Relaxed structures from a DFT study of interstitial Ru in In4AsP3 (P-43m)

They can include metastable forms and reference structures, such as a clean host or a free molecule. Learned potentials proposed many of the starting structures, and made any amorphous part.

A periodic cell (As6In24P18Ru, charge +2), relaxed in r2SCAN+rVV10:
49
Lattice="-5.9341 -5.9341 5.9341 -5.9341 5.9341 5.9341 -5.9341 0 -11.8683" pbc="T T T"
P -8.895 -0.001 -8.846
In -10.369 -1.564 -7.424
In -7.483 1.564 -7.383
As -5.949 0.001 -5.954
P -8.899 -3.136 -5.936
As -11.856 0 -5.918
P -8.9 3.198 -5.937
In -10.318 1.562 -4.489
In -7.435 -1.564 -4.445
In -13.411 -1.428 -4.351
In -10.509 -4.288 -4.29
P -11.787 3.06 -3.067
P -5.91 -2.931 -2.955
P -8.907 0.002 -3.022
P -11.94 -2.881 -2.874
P -2.909 -0.014 -2.929
P -5.824 2.846 -2.862
P -14.884 0.019 -2.769
In -7.414 -4.409 -1.561
In -13.219 1.661 -1.647
In -10.323 4.51 -1.58
In -10.361 -1.455 -1.49
In -4.395 -1.511 -1.486
In -7.465 1.452 -1.489
P -8.948 2.969 -0.063
P -8.919 -2.987 -0.033
As -17.692 0.012 -0.007
Ru -14.831 -0.01 -0.008
As -11.981 0.019 0.003
As -5.932 -0.033 0
In -10.311 -4.492 1.501
In -7.473 -1.512 1.485
In -1.51 -1.458 1.491
In -10.41 1.549 1.504
In -4.399 1.453 1.487
In -7.485 4.423 1.454
In -13.165 -1.656 1.654
P -14.776 0.015 2.772
P -8.956 -0.014 2.927
P -6.041 2.847 2.858
P -5.959 -2.93 2.954
In -4.637 4.285 4.273
In -7.391 -4.384 4.433
In -7.489 1.446 4.432
In -10.319 -1.507 4.478
As -11.868 0.003 5.936
P -8.857 -2.96 5.993
P -8.882 2.948 5.966
In -10.387 1.526 7.497

A periodic cell (As6In24P18Ru, charge +2, atomic moments summing to 1.6 μB), relaxed in r2SCAN+rVV10:
49
Lattice="-5.9341 -5.9341 5.9341 -5.9341 5.9341 5.9341 -5.9341 0 -11.8683" pbc="T T T"
In -7.482 1.469 -7.473
P -8.786 -3.015 -5.968
As -5.903 0.046 -5.955
P -8.905 2.933 -5.98
As -11.87 -0.02 -5.914
In -10.344 1.501 -4.463
In -10.521 -4.394 -4.371
In -7.485 -1.316 -4.44
P -11.824 2.999 -3.052
P -2.958 -0.065 -2.979
P -5.875 2.922 -2.964
P -11.929 -2.918 -2.916
P -8.945 0.042 -2.911
In -13.323 1.507 -1.668
In -16.28 -1.497 -1.512
In -10.414 -1.461 -1.456
In -4.425 -1.521 -1.482
In -7.393 1.504 -1.509
In -10.406 4.415 -1.499
In -7.508 -4.434 -1.337
P -8.828 3.021 -0.065
P -8.943 -2.913 0.048
As -5.931 -0.022 0.001
As -11.958 0.115 0.098
In -10.312 -4.456 1.538
In -13.334 -1.671 1.48
In -7.398 -1.52 1.534
In -10.181 1.508 1.454
In -4.417 1.482 1.512
In -7.385 4.417 1.511
Ru -13.671 1.817 1.813
P -14.726 -0.054 2.891
P -11.839 2.893 2.853
P -5.935 -3.032 2.963
P -2.976 -0.065 2.97
P -8.849 -0.016 2.971
P -5.901 2.955 2.97
In -7.471 -4.455 4.418
In -10.343 -1.503 4.404
In -4.506 -1.524 4.413
In -7.402 1.499 4.42
P -8.916 -2.994 5.915
As -11.832 -0.003 5.929
P -8.891 2.936 5.91
In -7.479 -1.526 7.405
In -10.333 1.503 7.433
In -7.458 4.427 7.399
P -8.901 -0.021 8.875
As -11.863 0.004 11.856

A periodic cell (As6In24P18Ru, charge +4, atomic moments summing to 1.5 μB), relaxed in r2SCAN+rVV10:
49
Lattice="-5.9341 -5.9341 5.9341 -5.9341 5.9341 5.9341 -5.9341 0 -11.8683" pbc="T T T"
In -7.518 1.482 -7.423
P -8.868 -3.074 -5.851
As -11.849 -0.033 -5.859
As -5.945 0.023 -5.944
P -8.93 2.98 -5.943
In -10.655 -4.38 -4.403
In -7.473 -1.372 -4.379
In -10.336 1.513 -4.433
P -2.965 -0.037 -3.034
P -11.849 2.985 -3.018
P -11.971 -2.905 -2.869
P -8.924 0.053 -2.906
In -13.361 1.493 -1.654
In -10.36 -1.492 -1.51
In -7.345 1.514 -1.542
In -7.446 -4.347 -1.356
In -4.294 -1.451 -1.426
In -10.45 4.349 -1.429
P -8.749 3.043 -0.091
P -8.947 -2.909 0.044
As -5.937 -0.048 -0.021
As -0.06 -0.025 -0.031
As -11.876 0.192 0.153
In -10.356 -4.441 1.506
In -13.349 -1.614 1.481
In -7.39 -1.538 1.535
In -1.543 -1.519 1.488
In -9.984 1.528 1.482
In -4.416 1.482 1.496
In -7.35 4.45 1.505
Ru -13.584 1.515 1.557
P -11.933 2.734 2.72
P -14.818 0.073 2.906
P -5.938 -3.053 2.968
P -11.806 -2.954 2.951
P -8.781 -0.033 3.013
P -2.971 -0.044 2.97
P -5.9 2.955 2.954
In -4.571 -1.447 4.333
In -7.512 -4.443 4.418
In -10.333 -1.486 4.411
In -7.339 1.492 4.44
In -4.443 4.432 4.422
P -8.927 -2.975 5.922
As -11.827 0.022 5.91
P -8.869 2.9 5.913
In -7.502 -1.52 7.432
In -10.336 1.507 7.433
P -8.931 -0.016 8.895

A periodic cell (As6In24P18Ru, charge +4, atomic moments summing to 3.1 μB), relaxed in r2SCAN+rVV10:
49
Lattice="-5.9341 -5.9341 5.9341 -5.9341 5.9341 5.9341 -5.9341 0 -11.8683" pbc="T T T"
In -7.5 1.497 -7.464
As -5.916 0.052 -5.982
P -8.926 2.967 -5.961
P -8.845 -3.039 -5.887
As -11.855 -0.042 -5.91
In -10.368 1.504 -4.469
In -10.573 -4.401 -4.416
In -7.442 -1.342 -4.431
In -4.449 1.496 -4.393
P -2.969 -0.03 -3.012
P -8.927 0.052 -2.951
P -11.818 3.014 -3.026
P -11.942 -2.912 -2.919
In -13.36 1.532 -1.696
In -10.299 -1.548 -1.567
In -7.403 1.494 -1.514
In -10.394 4.386 -1.456
In -4.278 -1.451 -1.396
In -7.462 -4.393 -1.277
As -5.952 -0.049 -0.019
As -11.901 0.081 0.038
P -8.823 3.001 -0.036
P -8.958 -2.913 0.081
In -13.378 -1.646 1.51
In -1.525 -1.495 1.484
Ru -13.4 1.498 1.504
In -10.147 1.533 1.519
In -4.425 1.48 1.497
In -7.388 4.42 1.532
In -7.415 -1.501 1.553
P -14.781 0.104 2.91
P -11.985 2.849 2.869
P -11.847 -2.965 2.994
P -5.945 -3.006 2.973
P -8.862 -0.009 3.01
P -2.974 -0.036 2.96
P -5.907 2.948 2.965
In -7.487 -4.428 4.418
In -10.344 -1.506 4.431
In -4.482 -1.499 4.378
In -7.369 1.494 4.434
P -8.924 -2.988 5.927
P -8.865 2.898 5.94
As -5.966 5.918 5.891
As -11.83 -0.021 5.951
In -7.491 -1.508 7.41
In -10.368 1.52 7.45
P -8.924 -0.009 8.881
In -10.364 -1.503 10.344

A periodic cell (As6In24P18Ru, atomic moments summing to 1.6 μB), relaxed in r2SCAN+rVV10:
49
Lattice="-5.9341 -5.9341 5.9341 -5.9341 5.9341 5.9341 -5.9341 0 -11.8683" pbc="T T T"
In -7.467 1.468 -7.454
In -10.349 -1.541 -7.403
P -8.815 -3.049 -5.993
P -8.901 2.944 -5.971
As -11.86 -0.016 -5.922
As -5.925 0.002 -5.947
In -10.483 -4.376 -4.391
In -7.478 -1.385 -4.377
In -10.365 1.535 -4.448
In -4.413 1.471 -4.407
P -2.961 -0.036 -2.963
P -5.906 2.939 -2.977
P -11.843 2.993 -3.002
P -11.936 -2.945 -2.947
P -8.923 0.071 -2.941
In -13.316 1.466 -1.594
In -16.28 -1.5 -1.516
In -10.324 -1.542 -1.545
In -4.457 -1.539 -1.519
In -7.414 1.53 -1.498
In -10.34 4.458 -1.533
In -7.486 -4.36 -1.387
As -11.823 -0.028 -0.04
As -5.942 -0.021 -0.003
P -8.863 2.995 -0.032
P -8.92 -2.931 0.079
In -10.259 1.467 1.448
In -13.326 -1.579 1.452
In -4.426 1.489 1.504
In -7.418 4.426 1.506
In -7.401 -1.513 1.559
Ru -13.747 1.887 1.885
P -14.757 -0.049 2.885
P -11.794 2.885 2.879
P -5.912 -3.001 2.982
P -8.861 -0.01 2.982
P -2.983 -0.036 2.96
P -5.916 2.963 2.964
In -7.45 -4.448 4.42
In -10.364 -1.504 4.403
In -7.416 1.508 4.43
P -8.92 -2.984 5.911
As -11.864 0 5.921
P -8.898 2.951 5.919
As -5.936 5.924 5.928
In -7.478 -1.518 7.409
In -10.353 1.501 7.427
In -7.453 4.421 7.423
P -8.902 -0.016 8.867

A periodic cell (As6In24P18Ru, charge -2), relaxed in r2SCAN+rVV10:
49
Lattice="-5.9341 -5.9341 5.9341 -5.9341 5.9341 5.9341 -5.9341 0 -11.8683" pbc="T T T"
In -7.517 1.477 -7.528
P -8.959 -2.958 -6.07
As -5.889 0.047 -6.058
P -8.966 2.888 -5.994
As -11.651 -5.747 -5.74
In -7.426 -1.481 -4.677
In -10.355 1.406 -4.415
In -9.739 -3.846 -3.765
P -12.035 -2.931 -3.017
P -6.012 -2.881 -2.993
P -8.859 -0.067 -3.001
P -2.924 -0.033 -2.965
P -11.917 2.898 -3.027
P -5.931 2.899 -3.038
Ru -8.173 -2.324 -2.119
In -4.451 -1.514 -1.551
In -13.463 1.483 -1.591
In -7.471 1.489 -1.557
In -10.619 -1.445 -1.501
In -10.404 4.313 -1.545
P -8.997 -2.954 -0.032
As -5.972 -0.014 -0.012
As -11.977 0.084 0.035
P -8.931 2.91 -0.002
In -13.391 -1.632 1.415
In -10.296 -4.481 1.464
In -7.533 -1.537 1.455
In -4.452 1.495 1.489
In -7.463 4.368 1.491
In -10.448 1.552 1.577
P -6.01 -2.995 2.909
P -14.819 -0.218 2.946
P -2.999 -0.059 2.891
P -8.935 0.005 2.952
P -5.945 2.952 2.977
In -10.371 -1.574 4.342
In -4.505 -1.531 4.328
In -7.47 1.493 4.413
In -7.34 -4.548 4.474
In -13.353 1.219 4.475
In -4.524 4.475 4.491
P -8.939 -3.05 5.835
As -5.969 -0.038 5.895
P -8.893 2.992 5.907
As -11.777 -0.099 5.979
In -7.551 -1.541 7.328
In -7.352 4.483 7.333
In -10.345 1.549 7.432
P -8.964 -0.056 8.846

A periodic cell (As6In24P18Ru, charge -4), relaxed in r2SCAN+rVV10:
49
Lattice="-5.9341 -5.9341 5.9341 -5.9341 5.9341 5.9341 -5.9341 0 -11.8683" pbc="T T T"
In -7.617 -1.626 -10.137
In -7.539 1.58 -7.488
In -10.37 4.422 -7.405
P -8.997 -2.76 -6.358
As -5.764 0.153 -6.161
P -8.878 3.026 -5.879
As -12.069 0.224 -5.7
In -10.654 -4.207 -4.789
In -7.485 -1.207 -4.814
Ru -8.158 -3.678 -4.315
In -10.4 1.707 -4.287
P -8.835 0.145 -3.079
P -12.022 -2.929 -3.036
P -3.027 -0.089 -2.935
P -5.823 2.889 -2.932
P -11.937 2.973 -2.741
P -14.769 0.134 -2.642
In -9.535 -2.308 -2.377
In -10.161 4.636 -1.849
In -4.711 -1.653 -1.71
In -7.488 1.575 -1.496
In -13.061 1.325 -0.821
As -11.224 -0.535 -0.282
P -8.966 3.063 -0.052
P -8.719 -3.124 -0.018
As -5.996 -0.023 -0.042
In -13.03 -1.502 1.383
In -10.357 1.319 1.382
In -10.266 -4.436 1.487
In -7.469 -1.542 1.506
In -4.5 1.5 1.485
In -7.478 4.347 1.561
P -14.376 0.151 2.758
P -12.037 2.6 2.797
P -8.844 -0.009 3.012
P -3.144 0.028 3.025
P -6.059 -2.944 3.081
P -5.986 2.909 3.05
In -10.302 -1.54 4.437
In -7.52 -4.524 4.495
In -4.766 -1.282 4.583
In -7.588 1.595 4.55
In -13.067 1.22 4.68
P -8.897 -2.974 5.994
P -9.117 3.039 5.989
As -6.1 5.747 5.999
As -11.598 -0.18 6.263
In -7.622 -1.387 7.612
In -10.29 1.58 7.745

A periodic cell (As6In24P18Ru, charge -4, atomic moments summing to 1 μB), relaxed in r2SCAN+rVV10:
49
Lattice="-5.9341 -5.9341 5.9341 -5.9341 5.9341 5.9341 -5.9341 0 -11.8683" pbc="T T T"
In -7.584 -1.655 -10.131
In -7.533 1.552 -7.438
In -10.367 4.394 -7.399
P -8.929 -2.718 -6.231
As -5.754 0.145 -6.099
P -8.886 3.013 -5.855
As -11.998 0.139 -5.781
In -10.662 -4.343 -4.721
In -7.413 -1.216 -4.677
In -10.372 1.616 -4.319
Ru -8.227 -3.667 -4.235
P -12.045 -2.985 -3.034
P -3.028 -0.01 -2.965
P -8.806 0.151 -3.007
P -11.867 2.948 -2.777
P -14.784 0.074 -2.699
In -9.627 -2.243 -2.356
In -4.557 -1.729 -1.756
In -10.168 4.569 -1.727
In -7.436 1.59 -1.459
In -13.18 1.413 -1.025
As -11.395 -0.392 -0.283
As -5.918 -0.069 -0.091
P -8.777 -3.024 -0.027
P -8.923 3.045 0.009
In -13.12 -1.435 1.41
In -10.389 1.369 1.407
In -10.27 -4.342 1.496
In -7.444 -1.51 1.491
In -4.481 1.475 1.466
In -7.47 4.371 1.61
P -12.07 2.652 2.807
P -14.495 0.128 2.853
P -11.8 -2.978 2.991
P -6.029 -2.976 3.019
P -8.857 -0.003 2.989
P -3.093 0.031 3.017
P -5.954 2.897 3.032
In -10.31 -1.522 4.43
In -7.525 -4.486 4.461
In -4.689 -1.371 4.472
In -7.564 1.583 4.521
In -13.144 1.303 4.672
As -6.139 5.722 5.948
P -8.907 -2.966 5.978
P -9.052 2.997 6.02
As -11.658 -0.155 6.209
In -7.58 -1.416 7.56
In -10.278 1.531 7.689

A periodic cell (As6In24P18Ru, charge -3, atomic moments summing to 0.5 μB), relaxed in r2SCAN+rVV10:
49
Lattice="-5.9341 -5.9341 5.9341 -5.9341 5.9341 5.9341 -5.9341 0 -11.8683" pbc="T T T"
In -7.517 1.471 -7.521
P -8.972 -2.965 -6.104
As -5.884 0.033 -6.054
P -8.967 2.871 -5.987
As -11.649 -5.749 -5.737
In -7.446 -1.499 -4.682
In -10.334 1.388 -4.388
In -9.735 -3.859 -3.767
P -12.067 -2.951 -3.041
P -6.015 -2.858 -2.975
P -8.828 -0.06 -2.97
P -2.91 -0.009 -2.955
P -11.915 2.887 -3.025
P -5.886 2.9 -3.041
Ru -8.195 -2.352 -2.152
In -4.441 -1.507 -1.558
In -13.458 1.479 -1.59
In -7.481 1.55 -1.572
In -10.631 -1.464 -1.537
In -10.393 4.274 -1.535
P -8.998 -2.918 -0.042
As -5.994 -0.011 -0.032
As -11.97 0.069 0.035
P -8.925 2.914 0.041
In -10.265 -4.463 1.443
In -13.383 -1.67 1.423
In -7.55 -1.53 1.461
In -4.475 1.484 1.469
In -7.457 4.381 1.517
In -10.467 1.575 1.599
P -6.007 -2.985 2.897
P -14.826 -0.271 2.937
P -3.005 -0.046 2.884
P -8.925 0.036 2.962
P -5.935 2.954 2.986
In -10.344 -1.562 4.334
In -4.505 -1.522 4.312
In -7.469 1.509 4.434
In -7.328 -4.532 4.474
In -13.382 1.211 4.457
In -4.515 4.472 4.498
P -8.944 -3.05 5.838
As -5.966 -0.04 5.901
P -8.895 3.004 5.927
As -11.786 -0.1 5.963
In -7.568 -1.536 7.327
In -7.354 4.489 7.349
In -10.356 1.539 7.428
P -8.97 -0.055 8.849

A periodic cell (As6In24P18Ru, charge -1, atomic moments summing to 0.8 μB), relaxed in r2SCAN+rVV10:
49
Lattice="-5.9341 -5.9341 5.9341 -5.9341 5.9341 5.9341 -5.9341 0 -11.8683" pbc="T T T"
In -7.528 1.473 -7.543
P -8.966 -2.954 -6.07
As -5.891 0.077 -6.059
P -8.965 2.879 -5.999
As -11.647 -5.742 -5.737
In -7.408 -1.492 -4.712
In -10.345 1.398 -4.421
In -9.755 -3.871 -3.792
P -12.03 -2.945 -3.031
P -5.963 -2.837 -3.041
P -2.917 -0.022 -2.969
P -11.909 2.881 -3.025
P -5.945 2.897 -3.034
P -8.886 -0.117 -2.938
Ru -8.13 -2.354 -2.118
In -13.477 1.485 -1.599
In -10.685 -1.461 -1.489
In -4.438 -1.481 -1.53
In -7.475 1.482 -1.536
In -10.429 4.306 -1.528
P -9.026 -2.873 -0.042
As -5.955 0.009 0.003
As -12.011 0.091 0.048
P -8.941 2.913 0.006
In -13.408 -1.644 1.415
In -10.296 -4.468 1.478
In -7.505 -1.509 1.465
In -4.433 1.508 1.506
In -7.463 4.367 1.495
In -10.424 1.507 1.564
P -6.011 -3 2.903
P -14.844 -0.232 2.943
P -2.995 -0.074 2.89
P -8.93 -0.008 2.969
P -5.945 2.957 2.977
In -4.519 -1.525 4.324
In -10.372 -1.587 4.353
In -13.32 1.181 4.409
In -7.469 1.504 4.414
In -7.338 -4.539 4.481
In -4.53 4.476 4.495
P -8.931 -3.044 5.844
As -5.968 -0.029 5.893
P -8.893 2.998 5.904
As -11.777 -0.097 5.979
In -7.545 -1.526 7.325
In -7.341 4.476 7.331
In -10.338 1.552 7.43
P -8.969 -0.061 8.848

A periodic cell (As6In24P18Ru, charge +1, atomic moments summing to 0.8 μB), relaxed in r2SCAN+rVV10:
49
Lattice="-5.9341 -5.9341 5.9341 -5.9341 5.9341 5.9341 -5.9341 0 -11.8683" pbc="T T T"
In -10.399 -1.568 -7.388
In -7.485 1.453 -7.448
P -8.736 -3.056 -5.975
P -8.899 2.95 -5.976
As -11.87 -0.018 -5.907
As -5.916 0.017 -5.932
In -10.358 1.538 -4.463
In -10.506 -4.357 -4.36
In -7.528 -1.335 -4.392
In -4.399 1.47 -4.383
P -2.967 -0.067 -2.962
P -5.892 2.937 -2.967
P -11.838 3.012 -3.041
P -11.957 -2.942 -2.924
P -8.943 0.086 -2.922
In -13.273 1.465 -1.636
In -4.477 -1.559 -1.525
In -16.279 -1.494 -1.518
In -10.334 -1.541 -1.536
In -7.405 1.535 -1.496
In -10.376 4.473 -1.549
In -7.535 -4.384 -1.333
P -8.856 3.033 -0.063
As -17.786 0.007 0.002
As -11.819 -0.019 -0.049
As -5.943 -0.027 -0.006
P -8.934 -2.918 0.097
In -13.284 -1.613 1.428
In -10.222 1.46 1.404
In -1.533 -1.497 1.471
In -4.427 1.471 1.518
In -7.401 4.43 1.499
In -7.391 -1.509 1.568
Ru -13.749 1.894 1.894
P -11.838 2.833 2.82
P -14.677 -0.038 2.871
P -5.927 -3.026 2.986
P -2.995 -0.073 2.987
P -8.857 0.001 2.976
P -5.912 2.966 2.963
In -7.471 -4.462 4.428
In -10.354 -1.497 4.405
In -7.408 1.51 4.426
P -8.929 -2.994 5.919
As -11.843 0.018 5.925
P -8.903 2.953 5.907
In -7.492 -1.525 7.411
In -10.336 1.51 7.437
P -8.897 -0.009 8.875

A periodic cell (As6In24P18Ru, charge +1, atomic moments summing to 2.4 μB), relaxed in r2SCAN+rVV10:
49
Lattice="-5.9341 -5.9341 5.9341 -5.9341 5.9341 5.9341 -5.9341 0 -11.8683" pbc="T T T"
In -7.474 1.495 -7.439
P -8.846 -2.995 -5.967
As -5.916 0.016 -5.957
As -11.852 -0.008 -5.906
P -8.89 2.987 -5.942
In -10.523 -4.364 -4.41
In -7.44 -1.415 -4.417
In -10.33 1.52 -4.446
P -8.892 0.029 -2.959
P -2.973 -0.033 -2.984
P -11.857 2.967 -3.024
P -11.931 -2.924 -2.93
In -13.331 1.491 -1.585
In -10.333 -1.51 -1.531
In -4.434 -1.541 -1.523
In -7.394 1.516 -1.524
In -10.407 4.374 -1.494
In -7.45 -4.392 -1.388
P -8.904 -2.929 0.037
As -11.809 0.035 -0.007
As -5.924 -0.021 -0.018
P -8.834 2.992 -0.042
In -10.34 -4.438 1.509
In -13.315 -1.523 1.474
In -7.405 -1.5 1.532
In -1.53 -1.502 1.494
In -10.201 1.497 1.479
In -4.421 1.492 1.504
In -7.407 4.436 1.505
Ru -13.735 1.606 1.734
P -11.833 -2.97 2.949
P -11.863 2.87 2.866
P -5.94 -3.007 2.968
P -14.829 -0.044 2.987
P -8.846 -0.01 2.995
P -2.98 -0.026 2.976
P -5.919 2.961 2.962
In -7.472 -4.448 4.422
In -10.347 -1.508 4.412
In -4.474 -1.522 4.419
In -7.4 1.509 4.442
P -8.91 -2.976 5.927
As -11.834 -0.002 5.933
P -8.899 2.95 5.92
As -5.951 5.924 5.923
In -7.476 -1.497 7.428
In -10.344 1.511 7.443
P -8.91 -0.003 8.901
In -10.36 -1.506 10.358

A periodic cell (As6In24P18Ru, charge +3, atomic moments summing to 0.8 μB), relaxed in r2SCAN+rVV10:
49
Lattice="-5.9341 -5.9341 5.9341 -5.9341 5.9341 5.9341 -5.9341 0 -11.8683" pbc="T T T"
In -7.481 1.452 -7.473
P -8.905 2.932 -6
P -8.753 -3.096 -5.946
As -11.867 -0.029 -5.893
As -5.947 0.015 -5.927
In -10.33 1.509 -4.476
In -10.554 -4.357 -4.38
In -4.4 1.461 -4.405
In -7.513 -1.338 -4.349
P -11.805 3.021 -3.076
P -2.957 -0.069 -3.001
P -5.869 2.924 -2.965
P -11.936 -2.906 -2.886
P -8.975 0.06 -2.879
In -13.313 1.496 -1.745
In -16.276 -1.484 -1.517
In -4.393 -1.48 -1.452
In -7.377 1.504 -1.518
In -10.426 4.388 -1.452
In -10.445 -1.434 -1.416
In -7.512 -4.352 -1.332
P -8.795 3.024 -0.07
As -5.952 -0.037 0.012
P -8.97 -2.894 0.075
As -12.028 0.202 0.169
In -13.338 -1.699 1.473
In -10.1 1.491 1.456
In -4.413 1.476 1.509
In -7.366 4.423 1.508
In -7.387 -1.544 1.565
Ru -13.65 1.774 1.777
P -14.719 -0.008 2.841
P -11.853 2.821 2.814
P -5.905 -3.049 2.978
P -2.964 -0.071 2.954
P -8.823 -0.029 2.993
P -5.888 2.964 2.964
In -7.488 -4.453 4.406
In -10.354 -1.494 4.411
In -4.507 -1.488 4.398
In -7.368 1.498 4.414
As -5.935 -5.918 5.911
P -8.93 -2.998 5.907
As -11.858 0.021 5.909
P -8.882 2.921 5.892
In -7.484 -1.553 7.401
In -10.333 1.5 7.41
In -7.457 4.43 7.376
P -8.905 -0.031 8.841

A periodic cell (As6In24P18Ru, charge +3, atomic moments summing to 2.3 μB), relaxed in r2SCAN+rVV10:
49
Lattice="-5.9341 -5.9341 5.9341 -5.9341 5.9341 5.9341 -5.9341 0 -11.8683" pbc="T T T"
In -7.506 1.488 -7.433
P -8.886 -3.047 -5.909
As -11.834 -0.032 -5.884
As -5.94 0.026 -5.947
P -8.913 2.986 -5.938
In -10.617 -4.407 -4.386
In -7.456 -1.406 -4.393
In -10.333 1.512 -4.438
P -2.996 -0.059 -3.002
P -11.837 2.999 -3.018
P -11.961 -2.906 -2.894
P -8.91 0.038 -2.927
In -13.336 1.488 -1.649
In -4.388 -1.561 -1.479
In -10.367 -1.484 -1.516
In -7.35 1.502 -1.539
In -7.457 -4.367 -1.356
In -10.421 4.365 -1.432
P -8.752 3.03 -0.077
P -8.946 -2.906 0.04
As -5.921 -0.049 -0.028
As -0.052 -0.018 -0.032
As -11.854 0.17 0.118
In -10.35 -4.441 1.515
In -13.353 -1.571 1.487
In -7.395 -1.515 1.527
In -1.546 -1.506 1.49
In -10.032 1.535 1.489
In -4.423 1.481 1.499
In -7.367 4.459 1.518
Ru -13.586 1.563 1.552
P -11.886 2.8 2.799
P -11.822 -2.951 2.947
P -14.829 0.084 2.931
P -5.961 -3.046 2.959
P -8.798 -0.023 3.012
P -2.983 -0.041 2.979
P -5.905 2.959 2.959
In -7.518 -4.451 4.417
In -10.341 -1.49 4.41
In -4.529 -1.515 4.363
In -7.351 1.496 4.449
In -4.434 4.431 4.425
P -8.93 -2.975 5.925
As -11.826 0.018 5.921
P -8.869 2.911 5.927
In -7.491 -1.507 7.416
In -10.339 1.511 7.442
P -8.92 -0.014 8.896

A periodic cell (As6In24P18Ru, charge +3, atomic moments summing to 0.7 μB), relaxed in r2SCAN+rVV10:
49
Lattice="-5.9341 -5.9341 5.9341 -5.9341 5.9341 5.9341 -5.9341 0 -11.8683" pbc="T T T"
In -7.47 1.503 -7.42
P -9.019 -2.895 -5.962
As -5.904 -0.002 -5.994
P -8.904 3.025 -6
As -11.61 -0.323 -5.642
In -10.384 1.678 -4.461
In -10.4 -4.622 -4.433
In -7.259 -1.499 -4.391
In -4.425 1.452 -4.416
Ru -10.11 -1.802 -4.198
P -11.924 -2.866 -3.13
P -9 -0.024 -3.073
P -2.959 -0.033 -2.961
P -5.982 2.913 -3.039
P -11.897 3.023 -2.955
In -7.444 -4.455 -1.49
In -4.371 -1.556 -1.509
In -13.334 1.511 -1.525
In -7.373 1.498 -1.469
In -10.326 4.393 -1.511
In -10.369 -1.506 -1.369
As -0.07 -0.022 -0.055
P -8.922 -3.024 -0.001
As -5.945 -0.097 -0.025
As -11.901 0.011 0.036
P -8.911 2.904 -0.013
In -4.482 1.488 1.436
In -13.408 -1.521 1.498
In -7.495 -1.535 1.476
In -1.523 -1.503 1.495
In -10.342 1.485 1.524
In -7.468 4.368 1.519
P -5.997 -2.973 2.914
P -2.942 0.07 2.883
P -8.918 -0.072 2.982
P -14.819 -0.027 2.985
P -11.837 2.912 3.006
P -5.928 2.899 2.979
In -4.438 -1.475 4.205
In -7.477 -4.399 4.41
In -10.473 -1.539 4.379
In -7.54 1.529 4.361
In -4.476 4.436 4.397
P -9.012 -2.982 5.859
As -11.908 -0.054 5.944
P -8.89 2.905 5.985
In -7.736 -1.484 7.417
In -10.443 1.492 7.425
P -8.989 0.075 8.945

A periodic cell (As6In24P18Ru, charge +3, atomic moments summing to 0.7 μB), relaxed in r2SCAN+rVV10:
49
Lattice="-5.9341 -5.9341 5.9341 -5.9341 5.9341 5.9341 -5.9341 0 -11.8683" pbc="T T T"
In -7.403 1.48 -7.684
P -8.88 -2.977 -5.98
As -5.978 0.156 -5.87
P -8.781 2.801 -5.943
As -11.823 5.882 -5.912
In -10.289 -4.45 -4.486
In -7.388 -1.596 -4.478
In -10.566 1.555 -4.442
Ru -7.643 1.517 -4.293
P -5.967 2.731 -3.164
P -11.801 -2.97 -3.086
P -14.802 -0.068 -2.991
P -2.853 -0.061 -2.953
P -8.878 0.024 -2.992
P -11.927 3.004 -2.927
In -4.389 -1.528 -1.551
In -10.411 -1.618 -1.475
In -13.396 1.458 -1.524
In -10.363 4.444 -1.523
In -7.462 1.547 -1.348
P -8.766 -2.958 -0.09
As -11.852 -0.027 -0.037
As -5.888 -0.023 -0.047
P -8.938 3.021 0.034
In -10.059 -4.466 1.458
In -7.347 -1.536 1.475
In -13.384 -1.438 1.517
In -10.35 1.47 1.478
In -4.386 1.472 1.456
In -7.369 4.378 1.521
P -5.873 -3.004 2.934
P -8.88 -0.062 2.872
P -2.969 -0.056 2.896
P -5.891 2.87 2.944
P -11.809 2.95 2.926
P -14.831 0.006 2.982
In -4.493 4.433 4.347
In -7.333 -4.467 4.403
In -4.401 -1.525 4.392
In -13.282 1.482 4.367
In -7.468 1.462 4.376
In -10.22 -1.467 4.482
P -8.848 -3.045 5.886
As -11.854 -0.064 5.895
As -5.937 -0.026 5.873
P -8.895 2.916 5.885
In -7.428 -1.524 7.38
In -10.324 1.456 7.409
In -7.467 4.383 7.379

A periodic cell (As6In24P18Ru, charge +2), relaxed in r2SCAN+rVV10:
49
Lattice="-5.9341 -5.9341 5.9341 -5.9341 5.9341 5.9341 -5.9341 0 -11.8683" pbc="T T T"
In -7.394 1.367 -7.472
In -10.175 4.19 -7.274
P -8.921 -3.006 -5.968
As -5.88 -0.095 -5.92
P -8.804 2.747 -5.843
In -10.37 -4.477 -4.509
In -7.443 -1.587 -4.457
In -10.428 1.376 -4.428
P -11.921 -3.05 -3.032
P -8.928 -0.115 -3.004
P -2.77 -0.097 -2.997
P -11.966 2.882 -3.048
P -5.889 2.868 -2.966
In -10.413 -1.593 -1.556
In -4.409 -1.528 -1.569
In -13.497 1.447 -1.562
In -7.43 1.37 -1.577
In -10.441 4.342 -1.604
In -7.509 -4.469 -1.544
P -9.046 2.752 -0.17
As -11.963 -0.091 -0.091
P -8.934 -3.011 -0.047
As -5.921 -0.061 0.005
In -7.657 4.195 1.249
In -10.272 -4.5 1.495
In -13.337 -1.595 1.522
In -7.467 -1.598 1.464
In -10.455 1.377 1.464
In -4.504 1.524 1.545
P -5.976 -3.137 2.945
P -14.869 -0.085 2.912
P -8.909 -0.046 2.922
P -3.017 -0.047 2.936
P -11.868 2.896 2.952
P -5.986 3.149 2.954
In -4.46 -1.594 4.396
In -10.386 -1.522 4.403
In -7.456 1.513 4.352
In -7.561 -4.344 4.554
As -5.929 5.832 5.773
As -6.001 -0.057 5.863
P -8.902 2.95 5.855
P -9.003 -2.952 5.98
As -11.957 -0.087 5.972
In -10.353 1.549 7.275
In -7.507 -1.518 7.446
In -7.488 4.405 7.377
Ru -11.935 -0.178 8.909
P -9.128 -0.08 8.878
